Relaxed surfaces of Pt5NbSi (P4/mmm)

Miller indices refer to the conventional cell with roughly a = 3.9 Å, c = 6.9 Å. A slab's termination, or an adsorbate's site, needn't be the most stable one. Unless it was free, the lattice is the bulk crystal's, which may come from another functional.

A (001) slab (4 Nb, 20 Pt and 4 Si atoms), relaxed in RPBE:
28
Lattice="5.676 0 0 0 5.676 0 0 0 28.7933" pbc="T T F"
Si 0 0 7.628
Pt 1.435 1.435 8.952
Pt 4.241 1.435 8.952
Pt 1.435 4.241 8.952
Pt 4.241 4.241 8.952
Nb 2.838 0 10.833
Nb 0 2.838 10.833
Pt 2.838 2.838 10.909
Pt 0 0 10.962
Pt 1.42 1.42 12.914
Pt 4.256 1.42 12.914
Pt 1.42 4.256 12.914
Pt 4.256 4.256 12.914
Si 0 0 14.398
Si 2.838 2.838 14.395
Pt 1.418 1.418 15.879
Pt 4.258 1.418 15.879
Pt 1.418 4.258 15.879
Pt 4.258 4.258 15.879
Pt 2.838 2.838 17.831
Pt 0 0 17.884
Nb 2.838 0 17.96
Nb 0 2.838 17.96
Pt 1.403 1.403 19.842
Pt 4.273 1.403 19.842
Pt 1.403 4.273 19.842
Pt 4.273 4.273 19.842
Si 2.838 2.838 21.165

A (001) slab with H added as an adsorbate (1 H, 4 Nb, 20 Pt and 4 Si atoms), relaxed in RPBE with the first 23 atoms held:
29
Lattice="5.676 0 0 0 5.676 0 0 0 28.7933" pbc="T T F"
Si 0 0 6.378
Pt 1.435 1.435 7.702
Pt 4.241 1.435 7.702
Pt 1.435 4.241 7.702
Pt 4.241 4.241 7.702
Nb 2.838 0 9.583
Nb 0 2.838 9.583
Pt 0 0 9.712
Pt 2.838 2.838 9.659
Pt 1.42 1.42 11.664
Pt 4.256 1.42 11.664
Pt 1.42 4.256 11.664
Pt 4.256 4.256 11.664
Si 0 0 13.148
Si 2.838 2.838 13.145
Pt 1.418 1.418 14.629
Pt 4.258 1.418 14.629
Pt 1.418 4.258 14.629
Pt 4.258 4.258 14.629
Pt 0 0 16.634
Pt 2.838 2.838 16.581
Nb 2.838 0 16.71
Nb 0 2.838 16.71
Pt 1.405 1.406 18.587
Pt 4.27 1.406 18.587
Pt 1.405 4.271 18.587
Pt 4.27 4.27 18.587
Si 2.838 2.838 19.93
H 2.837 2.838 21.429

A (001) slab with H added as an adsorbate (1 H, 4 Nb, 20 Pt and 4 Si atoms), relaxed in RPBE with the first 23 atoms held:
29
Lattice="5.676 0 0 0 5.676 0 0 0 28.7933" pbc="T T F"
Si 0 0 6.378
Pt 1.435 1.435 7.702
Pt 4.241 1.435 7.702
Pt 1.435 4.241 7.702
Pt 4.241 4.241 7.702
Nb 2.838 0 9.583
Nb 0 2.838 9.583
Pt 0 0 9.712
Pt 2.838 2.838 9.659
Pt 1.42 1.42 11.664
Pt 4.256 1.42 11.664
Pt 1.42 4.256 11.664
Pt 4.256 4.256 11.664
Si 0 0 13.148
Si 2.838 2.838 13.145
Pt 1.418 1.418 14.629
Pt 4.258 1.418 14.629
Pt 1.418 4.258 14.629
Pt 4.258 4.258 14.629
Pt 0 0 16.634
Pt 2.838 2.838 16.581
Nb 2.838 0 16.71
Nb 0 2.838 16.71
Pt 1.39 1.418 18.598
Pt 1.39 4.258 18.598
Pt 4.232 1.42 18.657
Pt 4.232 4.256 18.657
H 4.591 0 19.648
Si 2.782 2.838 20.012

A (001) slab with CO added as an adsorbate (1 C, 4 Nb, 1 O, 20 Pt and 4 Si atoms), relaxed in RPBE with the first 23 atoms held:
30
Lattice="5.676 0 0 0 5.676 0 0 0 28.7933" pbc="T T F"
Si 0 0 6.378
Pt 1.435 1.435 7.702
Pt 4.241 1.435 7.702
Pt 1.435 4.241 7.702
Pt 4.241 4.241 7.702
Nb 2.838 0 9.583
Nb 0 2.838 9.583
Pt 0 0 9.712
Pt 2.838 2.838 9.659
Pt 1.42 1.42 11.664
Pt 4.256 1.42 11.664
Pt 1.42 4.256 11.664
Pt 4.256 4.256 11.664
Si 0 0 13.148
Si 2.838 2.838 13.145
Pt 1.418 1.418 14.629
Pt 4.258 1.418 14.629
Pt 1.418 4.258 14.629
Pt 4.258 4.258 14.629
Pt 0 0 16.634
Pt 2.838 2.838 16.581
Nb 2.838 0 16.71
Nb 0 2.838 16.71
Pt 1.425 1.391 18.585
Pt 4.251 1.391 18.585
Pt 1.413 4.212 18.728
Pt 4.263 4.212 18.728
Si 2.838 2.696 20.098
C 0 4.662 20.182
O 0 4.935 21.325

A (001) slab with CO added as an adsorbate (1 C, 4 Nb, 1 O, 20 Pt and 4 Si atoms), relaxed in RPBE with the first 23 atoms held:
30
Lattice="5.676 0 0 0 5.676 0 0 0 28.7933" pbc="T T F"
Si 0 0 6.378
Pt 1.435 1.435 7.702
Pt 4.241 1.435 7.702
Pt 1.435 4.241 7.702
Pt 4.241 4.241 7.702
Nb 2.838 0 9.583
Nb 0 2.838 9.583
Pt 0 0 9.712
Pt 2.838 2.838 9.659
Pt 1.42 1.42 11.664
Pt 4.256 1.42 11.664
Pt 1.42 4.256 11.664
Pt 4.256 4.256 11.664
Si 0 0 13.148
Si 2.838 2.838 13.145
Pt 1.418 1.418 14.629
Pt 4.258 1.418 14.629
Pt 1.418 4.258 14.629
Pt 4.258 4.258 14.629
Pt 0 0 16.634
Pt 2.838 2.838 16.581
Nb 2.838 0 16.71
Nb 0 2.838 16.71
Pt 1.392 1.392 18.602
Pt 4.284 1.392 18.601
Pt 1.392 4.284 18.603
Pt 4.284 4.284 18.602
Si 2.837 2.839 19.823
C 2.861 2.823 21.674
O 2.885 2.809 22.832
